Relaxed structures: ZrSeS on BiTeI

In the stack, the two sheets are strained by up to about 3% to share a cell.

The stack (Bi3I3S4Se4Te3Zr4), relaxed in r2SCAN+rVV10:
21
Lattice="7.5078 0 0 3.7539 6.502 0 0 0 24.3168" pbc="T T F"
Te 8.758 2.167 6.991
Te 5.006 4.336 6.991
Te 8.76 6.5 6.991
Bi 0 0 8.709
Bi 3.754 2.167 8.715
Bi 7.508 4.334 8.71
I 2.505 0.008 10.793
I 6.252 2.166 10.801
I 2.505 4.328 10.798
S 4.063 2.338 14.313
S 7.822 2.338 14.318
S 5.938 5.584 14.328
S 9.694 5.594 14.322
Zr 0.31 0.171 15.697
Zr 4.065 0.171 15.697
Zr 2.187 3.42 15.697
Zr 5.94 3.42 15.697
Se 2.187 1.254 17.307
Se 5.94 1.254 17.308
Se 4.063 4.504 17.307
Se 7.818 4.504 17.307
